Relaxed structures from a DFT study of interstitial H in amorphous Ga-Zn oxide (Ga:Zn = 5:1)

They can include metastable forms and reference structures, such as a clean host or a free molecule. Learned potentials proposed many of the starting structures, and made any amorphous part.

A periodic cell (Ga60HO102Zn12, charge -1), relaxed in r2SCAN:
175
Lattice="12.7802 0 0 0 12.7802 0 0 0 12.7802" pbc="T T T"
O 9.972 12.543 0.045
Ga 9.247 10.738 0.196
O 0.758 2.559 0.277
O 0.178 9.825 0.32
Ga 0.477 8.004 0.447
Ga 5.071 8.499 0.41
O 3.173 1.409 0.499
O 10.958 4.522 0.541
Zn 8.257 7.331 0.569
O 5.82 12.666 0.591
Ga 11.818 2.878 0.805
O 6.878 4.16 0.798
O 2.589 4.81 0.877
O 9.45 9.05 0.893
Ga 4.028 12.616 0.905
Ga 1.312 11.087 0.976
O 8.371 1.535 1.135
O 4.513 6.965 1.177
Ga 5.724 5.54 1.304
O 1.991 7.704 1.412
Zn 2.336 3.006 1.487
O 11.975 7.261 1.554
O 8.287 11.628 1.745
O 11.161 1.531 1.943
Ga 9.676 0.245 1.964
Ga 7.607 3.015 1.986
Ga 3.075 6.152 2.048
O 5.286 9.45 2.014
Ga 6.851 0.183 2.086
Ga 10.443 8.196 2.128
O 1.2 12.603 2.114
Ga 11.359 5.532 2.201
O 9.648 6.495 2.225
O 7.069 6.589 2.175
H 1.861 10.103 2.189
O 12.363 3.898 2.458
O 10.995 11.703 2.502
Ga 12.318 0.199 2.711
O 6.271 1.921 2.678
O 4.554 5.034 2.724
O 3.853 12.103 2.654
O 8.781 3.991 3.003
Ga 1.827 8.437 3.118
Ga 4.332 10.441 3.225
Zn 6.232 8.088 3.251
O 2.17 2.442 3.408
Ga 8.307 5.802 3.416
Zn 7.874 10.695 3.525
Zn 2.471 0.389 3.602
O 9.14 0.992 3.645
Zn 10.014 2.681 3.729
O 2.254 6.625 3.652
O 10.6 8.938 3.81
O 6.737 12.254 3.804
Ga 0.256 2.963 3.9
O 7.88 8.868 3.888
O 11.556 6.036 4.063
Ga 10.845 10.792 4.137
O 12.594 1.203 4.22
O 0.43 8.836 4.201
O 3 9.489 4.162
Ga 5.681 1.949 4.426
Ga 5.07 5.335 4.487
O 5.042 7.253 4.568
O 6.901 5.136 4.742
O 4.688 3.432 4.76
O 5.282 10.242 4.812
O 12.386 11.426 4.807
Ga 11.918 7.72 4.853
O 9.272 11.224 4.937
O 4.528 0.597 4.981
Ga 2.848 3.334 5.016
O 11.192 3.386 5.034
O 1.06 4.182 5.062
O 8.932 6.639 5.075
Zn 1.269 10.382 5.192
Ga 8.581 0.307 5.284
Ga 8.991 8.52 5.347
Ga 1.976 6.305 5.431
O 1.887 12.416 5.382
O 7.172 1.936 5.518
Ga 5.677 11.927 5.482
Ga 12.114 5.003 5.579
Ga 4.274 8.635 5.571
Ga 0.023 0.167 5.85
O 3.377 5.133 5.922
O 0.25 6.585 6.03
Ga 7.86 5.718 6.242
O 10.774 8.322 6.248
O 2.636 7.828 6.251
O 9.906 1.008 6.432
O 2.757 2.177 6.432
O 7.295 12.213 6.408
Ga 3.225 0.357 6.503
O 12.732 1.838 6.771
Ga 11.007 2.622 6.785
O 8.028 9.163 6.864
Ga 7.074 2.95 7.011
O 8.451 4.225 7.137
O 1.021 10.042 7.138
O 4.559 11.999 7.101
O 4.849 8.883 7.246
O 11.61 4.428 7.319
O 11.883 12.206 7.401
Ga 7.946 10.903 7.485
O 5.626 4.038 7.59
O 7.027 6.705 7.569
Ga 3.822 4.59 7.674
Ga 1.747 8.458 7.699
Ga 1.405 2.175 7.849
Ga 6.453 8.54 7.949
Ga 11.241 8.036 8.016
O 2.069 0.414 8.086
Ga 10.371 0.254 8.197
Ga 12.517 10.752 8.259
O 2.324 3.794 8.369
O 10.386 2.196 8.547
O 0.225 7.648 8.488
O 7.598 2.175 8.585
O 9.218 11.594 8.636
Ga 6.191 5.532 8.733
O 6.573 10.465 8.687
Ga 5.065 11.542 8.817
O 4.399 5.893 8.887
O 10.383 6.647 8.857
O 11.122 9.658 8.884
Ga 11.57 5.239 8.971
Zn 8.849 3.653 9.107
O 2.538 8.197 9.325
O 0.39 2.549 9.579
O 3.45 11.006 9.649
Ga 2.031 12.211 9.624
O 5.302 0.306 9.823
O 5.851 7.988 9.751
O 8.454 8.727 9.824
O 0.378 5.362 9.937
O 0.612 11.052 9.866
O 11.212 0.341 10.007
Ga 6.682 1.482 9.955
O 7.427 5.059 9.983
Ga 9.566 10.252 9.983
Ga 11.421 2.248 10.124
Ga 1.529 3.935 10.053
Zn 8.829 6.851 10.08
Ga 1.188 7.07 10.128
Ga 4.064 7.45 10.094
O 10.57 4.192 10.169
O 2.398 0.765 10.813
Ga 6.897 9.207 10.883
Zn 3.997 1.853 11.04
O 5.728 2.703 10.965
O 2.75 6.315 10.974
O 7.914 0.672 11.057
Zn 12.579 9.758 11.135
O 2.876 3.504 11.169
Ga 3.815 10.399 11.347
O 5.627 10.582 11.3
O 0.18 7.857 11.421
O 10.794 10.565 11.394
O 8.196 10.646 11.461
O 8.51 3.351 11.65
Ga 6.714 4.131 11.629
Ga 11.422 12.346 11.647
Zn 6.756 12.058 11.734
O 3.87 8.628 11.756
Ga 9.836 4.665 11.891
O 9.082 6.309 11.901
O 10.905 2.107 11.955
Ga 3.462 5.018 12.032
O 5.277 5.295 12.106
Ga 9.059 1.574 12.153
Ga 1.498 1.04 12.385
O 6.758 8.254 12.494
O 0.288 12.427 12.46
O 2.99 11.334 12.751

A periodic cell (Ga60HO102Zn12, charge -1), relaxed in HSE06:
175
Lattice="12.7802 0 0 0 12.7802 0 0 0 12.7802" pbc="T T T"
O 9.978 12.537 0.051
Ga 9.259 10.74 0.206
O 0.748 2.547 0.275
O 0.193 9.822 0.328
Ga 5.069 8.494 0.412
O 3.156 1.397 0.514
O 10.959 4.518 0.538
Ga 0.475 8.002 0.452
Zn 8.26 7.348 0.556
O 5.819 12.664 0.616
Ga 11.814 2.876 0.803
O 6.869 4.157 0.798
O 2.599 4.806 0.873
O 9.46 9.056 0.906
Ga 4.027 12.62 0.916
Ga 1.335 11.075 0.978
O 8.378 1.541 1.138
O 4.505 6.959 1.161
Ga 5.724 5.542 1.296
O 1.974 7.689 1.43
Zn 2.327 3.001 1.48
O 11.967 7.255 1.546
O 8.291 11.639 1.747
O 11.167 1.519 1.927
Ga 9.676 0.253 1.969
Ga 7.599 3.015 1.979
Ga 3.078 6.145 2.042
O 5.267 9.44 2.017
Ga 6.852 0.182 2.105
Ga 10.444 8.187 2.135
O 1.187 12.579 2.115
Ga 11.358 5.528 2.201
O 9.651 6.49 2.234
O 7.07 6.594 2.165
H 1.924 10.097 2.168
O 12.347 3.89 2.461
O 10.989 11.709 2.515
Ga 12.312 0.202 2.697
O 6.285 1.917 2.694
O 4.562 5.045 2.713
O 3.842 12.097 2.657
O 8.756 3.995 3.006
Ga 1.829 8.406 3.135
Ga 4.312 10.434 3.221
Zn 6.232 8.092 3.254
O 2.156 2.441 3.407
Ga 8.299 5.807 3.412
Zn 7.891 10.699 3.529
Zn 2.453 0.385 3.596
O 9.133 0.994 3.652
O 2.266 6.604 3.657
Zn 9.966 2.698 3.771
O 10.604 8.937 3.809
O 6.73 12.238 3.804
Ga 0.246 2.952 3.895
O 7.876 8.874 3.906
O 11.553 6.027 4.066
Ga 10.853 10.786 4.137
O 12.591 1.192 4.213
O 0.424 8.817 4.193
O 2.988 9.477 4.159
Ga 5.677 1.96 4.436
Ga 5.065 5.337 4.474
O 5.032 7.251 4.563
O 4.669 3.441 4.739
O 6.889 5.149 4.739
O 5.254 10.247 4.809
O 12.383 11.412 4.826
Ga 11.913 7.707 4.854
O 9.284 11.226 4.933
O 4.536 0.603 4.983
Ga 2.835 3.329 5.015
O 11.188 3.377 5.044
O 1.049 4.165 5.056
O 8.914 6.637 5.075
Zn 1.26 10.368 5.194
Ga 8.596 0.293 5.291
Ga 1.981 6.306 5.437
Ga 8.984 8.511 5.358
O 1.885 12.416 5.383
O 7.156 1.941 5.535
Ga 5.675 11.927 5.475
Ga 12.12 4.993 5.577
Ga 4.272 8.634 5.565
Ga 0.027 0.16 5.845
O 3.362 5.125 5.933
O 0.254 6.573 6.021
Ga 7.843 5.72 6.24
O 10.77 8.303 6.246
O 2.633 7.83 6.251
O 9.907 1.006 6.441
O 2.757 2.171 6.426
O 7.301 12.199 6.394
Ga 3.226 0.355 6.495
O 12.74 1.829 6.767
Ga 11.024 2.614 6.792
O 8.03 9.164 6.873
Ga 7.069 2.949 7.027
O 8.43 4.235 7.141
O 1.016 10.034 7.141
O 4.56 12.004 7.093
O 4.853 8.871 7.232
O 11.612 4.427 7.318
O 11.891 12.211 7.408
Ga 7.944 10.904 7.489
O 5.62 4.038 7.594
O 7.019 6.705 7.569
Ga 3.823 4.594 7.679
Ga 1.749 8.457 7.701
Ga 1.411 2.167 7.843
Ga 6.448 8.543 7.947
Ga 11.252 8.037 8.013
O 2.079 0.417 8.086
Ga 10.377 0.25 8.198
Ga 12.52 10.753 8.259
O 2.338 3.774 8.372
O 10.393 2.191 8.545
O 0.232 7.646 8.485
O 7.598 2.185 8.599
O 9.221 11.592 8.635
Ga 6.194 5.527 8.73
O 6.562 10.476 8.671
Ga 5.065 11.562 8.811
O 4.406 5.894 8.888
O 10.402 6.651 8.859
O 11.123 9.66 8.87
Ga 11.577 5.235 8.97
Zn 8.843 3.667 9.107
O 2.541 8.191 9.32
O 0.383 2.555 9.568
Ga 2.033 12.216 9.622
O 5.85 8.005 9.748
O 3.458 11.023 9.654
O 5.285 0.346 9.78
O 8.456 8.745 9.836
O 0.391 5.364 9.924
O 0.622 11.051 9.856
O 11.208 0.343 10.012
Ga 6.683 1.483 9.963
Ga 1.526 3.929 10.042
O 7.417 5.057 9.986
Ga 9.574 10.259 9.985
Ga 11.42 2.244 10.12
Zn 8.859 6.875 10.086
Ga 1.196 7.07 10.13
Ga 4.068 7.46 10.088
O 10.57 4.195 10.166
O 2.39 0.77 10.81
Ga 6.895 9.222 10.881
Zn 3.991 1.864 10.983
O 5.732 2.704 10.967
O 2.763 6.33 10.976
O 7.906 0.682 11.074
Zn 12.593 9.768 11.145
O 2.872 3.515 11.161
Ga 3.836 10.418 11.345
O 5.643 10.613 11.271
O 0.2 7.863 11.425
O 10.804 10.57 11.386
O 8.209 10.648 11.478
Ga 6.71 4.131 11.627
O 8.51 3.361 11.66
O 3.891 8.651 11.75
Ga 11.422 12.351 11.651
Zn 6.783 12.055 11.78
O 10.895 2.112 11.947
Ga 9.839 4.666 11.889
O 9.093 6.312 11.899
Ga 3.462 5.022 12.027
O 5.275 5.286 12.111
Ga 9.056 1.586 12.158
Ga 1.5 1.033 12.386
O 0.291 12.424 12.45
O 6.753 8.274 12.492
O 3.003 11.345 12.744

A periodic cell (Ga60HO102Zn12, charge -1), relaxed in r2SCAN:
175
Lattice="12.7802 0 0 0 12.7802 0 0 0 12.7802" pbc="T T T"
O 9.94 12.52 0.037
O 0.692 2.796 0.13
Ga 9.354 10.701 0.244
Ga 5.083 8.542 0.399
Ga 1.251 11.247 0.413
O 3.063 1.538 0.545
Ga 0.347 7.779 0.485
O 5.849 0.031 0.592
Zn 8.284 7.318 0.635
O 10.635 4.222 0.672
Ga 11.77 2.742 0.816
O 6.931 4.197 0.779
Ga 4.035 0.028 0.88
O 2.532 4.89 0.868
O 9.43 9.019 0.982
O 8.536 1.639 1.148
O 4.503 7.014 1.165
Ga 5.707 5.552 1.291
H 12.081 10.059 1.307
O 11.921 6.747 1.377
O 1.927 7.782 1.375
Zn 2.182 3.11 1.529
O 12.235 9.141 1.562
O 8.269 11.676 1.728
O 11.351 1.246 1.815
Ga 9.715 0.282 1.981
Ga 7.673 3.049 1.964
Ga 3.068 6.218 2.028
Ga 10.629 8.085 2.03
O 5.265 9.518 1.989
O 1.201 12.231 2.056
Ga 6.783 0.129 2.173
O 7.016 6.609 2.196
Ga 11.168 5.287 2.27
O 9.602 6.465 2.258
O 12.293 3.763 2.449
O 10.928 11.525 2.443
O 3.952 12.265 2.635
O 6.383 1.907 2.727
O 4.529 5.08 2.706
Ga 12.365 12.705 2.722
Ga 1.587 8.365 3.084
Ga 4.181 10.499 3.102
O 8.66 4.031 3.164
Zn 6.124 8.107 3.202
O 2.092 2.349 3.347
Zn 7.924 10.572 3.33
Zn 2.384 0.339 3.469
Ga 8.238 5.878 3.473
O 2.182 6.625 3.618
O 2.535 9.842 3.563
O 9.129 0.888 3.713
O 10.524 8.736 3.815
O 6.657 12.005 3.765
Ga 12.755 2.819 3.931
O 7.708 8.863 3.991
Ga 10.943 10.544 4.049
O 11.489 5.89 4.133
O 12.553 1.041 4.193
O 0.339 8.7 4.334
Ga 5.716 2.065 4.451
Zn 9.203 2.713 4.476
Ga 4.986 5.361 4.496
O 4.91 7.297 4.514
O 4.583 3.467 4.71
O 12.425 11.361 4.67
O 6.806 5.251 4.834
O 4.89 10.24 4.819
Ga 2.728 3.258 4.912
Ga 11.81 7.578 4.915
O 9.363 10.952 4.901
O 0.94 3.985 5.032
O 4.687 0.666 5.059
O 11.027 3.283 5.084
O 8.902 6.684 5.109
Zn 1.315 10.357 5.112
Ga 8.97 8.585 5.345
O 1.921 12.436 5.327
Ga 8.821 12.731 5.268
O 7.29 2.239 5.434
Ga 2.01 6.465 5.431
Ga 5.679 11.873 5.422
Ga 12.152 4.913 5.616
Ga 4.42 8.618 5.696
Ga 0.054 0.087 5.821
O 3.333 5.227 5.902
O 0.294 6.502 6.06
O 2.632 8.075 6.129
Ga 7.853 5.78 6.294
O 10.753 8.288 6.298
O 7.354 12.156 6.326
Ga 3.272 0.369 6.439
O 9.898 0.911 6.445
O 2.784 2.193 6.401
O 12.753 1.774 6.762
Ga 11.059 2.576 6.829
O 8.048 9.192 6.917
Ga 7.077 3.039 7.043
O 4.557 11.927 7.037
O 1.05 10.129 7.102
O 8.476 4.285 7.172
O 11.867 12.139 7.318
O 11.663 4.385 7.364
O 4.938 8.783 7.365
O 5.609 4.095 7.6
Ga 3.804 4.646 7.632
Ga 7.952 10.925 7.551
O 7.083 6.731 7.666
Ga 1.778 8.571 7.691
Ga 1.441 2.18 7.803
O 2.125 0.427 8.037
Ga 11.246 8.062 8.055
Ga 6.568 8.553 8.068
Ga 10.392 0.207 8.191
O 2.319 3.826 8.328
Ga 12.543 10.761 8.274
O 10.365 2.185 8.53
O 0.26 7.743 8.485
O 7.612 2.196 8.568
O 6.576 10.513 8.723
O 9.225 11.598 8.696
Ga 6.161 5.576 8.776
Ga 5.079 11.594 8.762
O 4.369 5.938 8.885
O 10.414 6.661 8.903
O 11.124 9.696 8.883
Ga 11.574 5.241 8.992
Zn 8.846 3.658 9.156
O 2.568 8.252 9.301
O 0.405 2.586 9.547
O 5.262 0.431 9.642
O 3.517 11.044 9.645
Ga 2.095 12.247 9.581
O 5.896 7.989 9.828
O 8.479 8.739 9.827
O 0.697 11.086 9.826
O 11.286 0.311 9.907
Ga 6.717 1.472 9.939
Ga 1.512 4.01 10.001
O 7.404 5.107 10.018
O 0.38 5.455 9.952
Ga 9.665 10.244 10.048
Ga 11.441 2.239 10.073
Zn 8.828 6.851 10.104
Ga 1.186 7.182 10.141
Ga 4.077 7.511 10.104
O 10.604 4.176 10.198
O 2.478 0.845 10.724
Zn 4.042 1.934 10.744
O 5.755 2.731 10.904
Ga 6.965 9.214 10.948
O 2.742 6.393 10.989
O 7.914 0.647 11.052
O 2.858 3.543 11.115
Ga 3.919 10.485 11.349
O 5.734 10.623 11.348
Zn 0.113 10.007 11.393
O 8.486 3.321 11.529
O 0.233 8.045 11.478
O 8.306 10.611 11.503
O 10.953 10.596 11.469
Ga 6.701 4.148 11.621
Ga 11.385 12.496 11.637
O 3.908 8.705 11.736
O 10.905 1.972 11.874
Ga 9.794 4.633 11.905
O 9.114 6.306 11.925
Zn 6.879 12.036 11.878
Ga 3.412 5.046 12.028
Ga 9.045 1.586 12.138
O 5.235 5.266 12.141
Ga 1.541 1.356 12.206
O 0.311 12.752 12.299
O 6.786 8.251 12.54
O 3.132 11.484 12.697

A periodic cell (Ga60HO102Zn12, charge -1), relaxed in HSE06:
175
Lattice="12.7802 0 0 0 12.7802 0 0 0 12.7802" pbc="T T T"
O 9.948 12.511 0.045
O 0.692 2.773 0.141
Ga 9.341 10.706 0.251
Ga 5.08 8.532 0.404
Ga 1.252 11.237 0.413
O 3.064 1.519 0.537
Ga 0.344 7.792 0.491
O 5.844 0.015 0.607
Zn 8.285 7.332 0.626
O 10.663 4.245 0.655
Ga 11.768 2.751 0.812
O 6.912 4.183 0.786
Ga 4.031 0.013 0.885
O 2.548 4.88 0.869
O 9.434 9.026 0.987
O 8.538 1.642 1.148
O 4.497 7.001 1.149
Ga 5.705 5.547 1.294
H 12.075 10.061 1.286
O 11.922 6.764 1.391
O 1.917 7.772 1.385
Zn 2.192 3.096 1.521
O 12.222 9.15 1.549
O 8.271 11.683 1.734
O 11.338 1.259 1.811
Ga 9.708 0.286 1.985
Ga 7.658 3.039 1.964
Ga 3.07 6.211 2.025
Ga 10.626 8.091 2.039
O 5.248 9.498 1.997
O 1.187 12.222 2.052
Ga 6.777 0.12 2.182
O 7.02 6.605 2.187
Ga 11.179 5.298 2.269
O 9.61 6.462 2.268
O 12.271 3.759 2.457
O 10.93 11.543 2.461
O 3.936 12.246 2.631
O 6.385 1.894 2.738
O 4.533 5.093 2.711
Ga 12.358 12.725 2.696
Ga 1.606 8.356 3.093
Ga 4.186 10.492 3.114
O 8.634 4.025 3.164
Zn 6.134 8.102 3.211
O 2.097 2.333 3.336
Zn 7.935 10.583 3.356
Zn 2.372 0.325 3.467
Ga 8.235 5.872 3.466
O 2.203 6.625 3.623
O 2.542 9.833 3.571
O 9.114 0.89 3.717
O 10.532 8.743 3.819
O 6.63 11.981 3.754
Ga 12.719 2.814 3.94
O 7.721 8.861 3.993
O 11.495 5.887 4.142
Ga 10.95 10.55 4.053
O 12.556 1.031 4.182
O 0.342 8.685 4.322
Ga 5.706 2.073 4.455
Zn 9.19 2.716 4.479
Ga 4.974 5.367 4.502
O 4.912 7.303 4.52
O 4.562 3.469 4.694
O 12.42 11.347 4.706
O 6.79 5.26 4.835
O 4.886 10.243 4.832
Ga 2.717 3.228 4.894
Ga 11.818 7.571 4.915
O 9.371 10.964 4.896
O 0.939 3.968 5.019
O 4.69 0.668 5.059
O 11.027 3.276 5.088
O 8.887 6.672 5.105
Zn 1.306 10.345 5.115
Ga 8.972 8.564 5.346
O 1.92 12.435 5.332
Ga 8.839 12.733 5.274
O 7.269 2.253 5.446
Ga 2.028 6.472 5.434
Ga 5.679 11.878 5.423
Ga 12.169 4.912 5.616
Ga 4.419 8.621 5.697
Ga 0.057 0.083 5.818
O 3.349 5.245 5.913
O 0.313 6.494 6.051
O 2.633 8.083 6.134
Ga 7.834 5.78 6.29
O 10.755 8.262 6.296
O 7.364 12.147 6.309
Ga 3.272 0.366 6.437
O 9.903 0.912 6.45
O 2.784 2.187 6.393
O 12.762 1.775 6.75
Ga 11.075 2.575 6.832
O 8.054 9.188 6.913
O 4.566 11.944 7.04
Ga 7.07 3.044 7.056
O 1.044 10.12 7.109
O 8.459 4.294 7.173
O 11.88 12.157 7.334
O 11.667 4.388 7.358
O 4.942 8.766 7.361
Ga 7.955 10.921 7.539
O 5.606 4.098 7.607
Ga 3.807 4.655 7.635
O 7.081 6.73 7.668
Ga 1.778 8.57 7.697
Ga 1.447 2.176 7.793
O 2.134 0.434 8.038
Ga 11.259 8.061 8.051
Ga 6.567 8.555 8.064
Ga 10.395 0.21 8.193
O 2.333 3.812 8.326
Ga 12.543 10.765 8.271
O 10.375 2.184 8.524
O 0.267 7.738 8.486
O 7.606 2.207 8.579
O 6.573 10.517 8.694
O 9.229 11.593 8.683
Ga 6.164 5.576 8.777
Ga 5.084 11.604 8.764
O 4.376 5.938 8.891
O 10.434 6.663 8.906
O 11.126 9.696 8.867
Ga 11.582 5.237 8.99
Zn 8.836 3.674 9.154
O 2.569 8.246 9.3
O 0.395 2.593 9.534
O 5.269 0.44 9.637
O 3.52 11.059 9.647
Ga 2.096 12.252 9.579
O 5.897 8 9.826
O 8.48 8.754 9.836
O 0.698 11.094 9.817
O 11.268 0.319 9.918
Ga 6.717 1.478 9.948
O 0.392 5.45 9.939
Ga 1.513 4 9.988
O 7.394 5.097 10.021
Ga 9.664 10.251 10.041
Ga 11.437 2.238 10.072
Zn 8.858 6.874 10.11
Ga 1.193 7.176 10.145
Ga 4.081 7.517 10.098
O 10.6 4.181 10.191
O 2.464 0.852 10.721
Zn 4.033 1.942 10.746
O 5.756 2.724 10.918
Ga 6.959 9.225 10.946
O 2.753 6.403 10.991
O 7.912 0.661 11.065
O 2.856 3.557 11.109
Ga 3.929 10.492 11.344
O 5.738 10.643 11.31
Zn 0.103 9.996 11.372
O 10.948 10.598 11.449
O 8.486 3.333 11.547
O 0.243 8.033 11.481
O 8.304 10.617 11.51
Ga 6.695 4.145 11.625
Ga 11.38 12.486 11.636
O 3.927 8.717 11.732
O 10.898 1.984 11.872
Ga 9.797 4.638 11.901
O 9.118 6.309 11.922
Zn 6.882 12.042 11.886
Ga 3.414 5.053 12.025
Ga 9.046 1.599 12.142
O 5.235 5.257 12.147
Ga 1.537 1.335 12.214
O 0.302 12.741 12.301
O 6.781 8.272 12.539
O 3.132 11.479 12.691

A periodic cell (Ga60HO102Zn12, charge -1), relaxed in r2SCAN:
175
Lattice="12.7802 0 0 0 12.7802 0 0 0 12.7802" pbc="T T T"
O 10.005 12.497 0.077
Ga 9.195 10.77 0.228
O 0.762 2.696 0.259
O 3.172 1.549 0.421
Ga 0.451 8.085 0.499
Ga 4.925 8.777 0.513
O 0.138 9.919 0.46
O 5.726 12.536 0.514
O 10.988 4.577 0.576
Zn 8.167 7.416 0.565
O 2.66 4.972 0.728
Ga 1.135 11.38 0.711
Ga 11.808 2.905 0.841
O 6.796 4.021 0.892
O 9.428 9.074 0.905
Ga 3.932 12.708 0.881
O 8.526 1.602 1.124
O 4.571 7.058 1.079
Ga 5.766 5.567 1.272
Zn 2.367 3.174 1.408
O 2.04 7.939 1.386
O 12.007 7.307 1.636
O 8.238 11.654 1.801
Ga 3.136 6.282 1.932
Ga 9.648 0.288 1.97
O 11.201 1.551 2.012
Ga 7.606 2.894 2.042
Ga 10.425 8.2 2.119
Ga 6.632 12.664 2.106
Ga 11.402 5.564 2.241
O 7.107 6.572 2.173
O 1.108 12.479 2.185
O 9.702 6.476 2.287
O 5.29 9.439 2.256
O 12.387 3.946 2.483
O 10.926 11.713 2.52
O 6.377 1.644 2.736
O 4.551 5.125 2.684
O 3.882 12.312 2.659
Ga 12.266 0.166 2.859
O 8.782 3.924 3.028
Ga 1.868 8.473 3.16
Zn 6.206 8.037 3.273
O 2.144 2.472 3.352
Ga 8.324 5.73 3.391
Ga 4.46 10.64 3.366
O 2.268 6.656 3.53
Zn 2.395 0.343 3.604
Zn 7.888 10.648 3.586
O 9.167 0.974 3.694
O 2.693 10.005 3.692
O 6.269 11.723 3.676
Zn 10.066 2.675 3.771
O 10.57 8.956 3.798
Ga 0.271 3.026 3.921
O 7.844 8.822 3.956
O 11.672 6.066 4.138
O 0.394 8.885 4.128
Ga 10.836 10.795 4.142
O 12.622 1.273 4.282
Ga 5.707 1.792 4.457
Ga 5.109 5.267 4.45
O 4.733 3.312 4.563
O 5.085 7.195 4.643
O 6.922 5.063 4.726
O 12.38 11.537 4.743
Ga 11.921 7.781 4.811
Ga 2.91 3.268 4.916
O 8.969 6.544 5.044
O 9.27 11.242 4.958
O 11.229 3.462 5.087
O 1.135 4.257 5.059
Zn 1.272 10.443 5.131
O 4.594 0.491 5.154
O 4.914 10.12 5.186
Ga 2.129 6.243 5.291
Ga 8.997 8.413 5.325
Ga 8.665 0.327 5.354
O 7.243 1.825 5.488
O 1.886 12.525 5.462
Ga 12.209 5.076 5.66
O 3.512 5.066 5.803
Ga 4.384 8.432 5.835
Ga 5.567 11.77 5.789
Ga 0.023 0.232 5.91
O 0.459 6.692 6.041
O 2.612 7.931 5.989
Ga 7.923 5.612 6.213
O 10.736 8.282 6.191
O 7.307 12.125 6.318
O 9.904 1.092 6.517
O 2.951 2.309 6.509
Ga 3.257 0.404 6.615
O 12.753 1.919 6.827
Ga 11.047 2.774 6.853
O 8.132 9.065 6.899
Ga 7.234 2.793 7.005
O 0.719 9.784 7
O 8.563 4.114 7.064
O 11.74 4.579 7.394
Ga 1.221 8.024 7.35
Ga 7.99 10.853 7.437
O 4.522 12.024 7.364
O 11.845 12.235 7.385
O 5.705 3.795 7.49
Ga 3.854 4.215 7.505
O 7.115 6.556 7.579
O 4.885 8.256 7.56
Ga 1.376 2.21 7.956
Ga 10.876 8.052 8.016
O 2.037 0.467 8.104
Ga 6.675 8.427 8.107
Ga 10.353 0.328 8.244
Ga 12.427 10.707 8.186
O 2.268 3.818 8.351
O 6.488 10.37 8.407
O 12.554 7.399 8.472
O 7.738 2.115 8.614
O 10.435 2.358 8.578
Ga 6.234 5.29 8.625
O 9.147 11.654 8.646
O 4.431 5.584 8.703
O 10.109 6.591 8.812
O 2.331 7.769 8.809
O 10.95 9.699 8.793
Ga 11.751 5.601 9.01
Zn 8.964 3.745 9.09
Ga 5.076 11.422 9.11
Ga 4.124 7.367 9.194
O 0.443 2.594 9.711
Ga 2.033 12.234 9.652
O 5.879 7.828 9.81
O 8.333 8.737 9.786
O 3.387 11.023 9.814
O 0.508 11.154 9.762
O 7.475 4.98 9.916
O 5.444 0.26 9.985
O 11.128 0.478 10.002
Ga 6.77 1.498 9.98
Ga 9.502 10.285 9.999
Ga 1.584 4.024 10.079
O 0.568 5.515 10.076
Zn 8.646 6.783 10.078
H 2.169 9.614 10.109
Ga 11.438 2.423 10.171
O 10.746 4.364 10.221
Ga 1.425 7.226 10.394
O 2.448 0.902 10.729
O 5.799 2.752 10.931
O 3.15 6.7 10.922
Ga 6.823 9.134 10.943
O 5.563 10.526 10.895
O 2.064 9.257 11.007
O 7.957 0.694 11.13
Zn 4.055 1.968 11.111
O 3.024 3.702 11.113
Zn 12.684 9.759 11.15
O 10.846 10.569 11.32
O 0.039 7.766 11.52
O 8.173 10.654 11.473
Ga 3.718 10.107 11.648
Zn 6.649 12.045 11.607
Ga 11.36 12.369 11.572
O 8.598 3.434 11.663
Ga 6.809 4.115 11.683
Ga 9.915 4.781 11.897
Ga 3.648 5.259 11.91
O 8.968 6.337 11.932
O 10.944 2.14 11.993
O 5.469 5.35 12.119
Ga 1.493 1.259 12.226
Ga 9.102 1.65 12.157
O 0.267 12.617 12.322
O 6.689 8.438 12.632
O 2.854 11.475 12.774
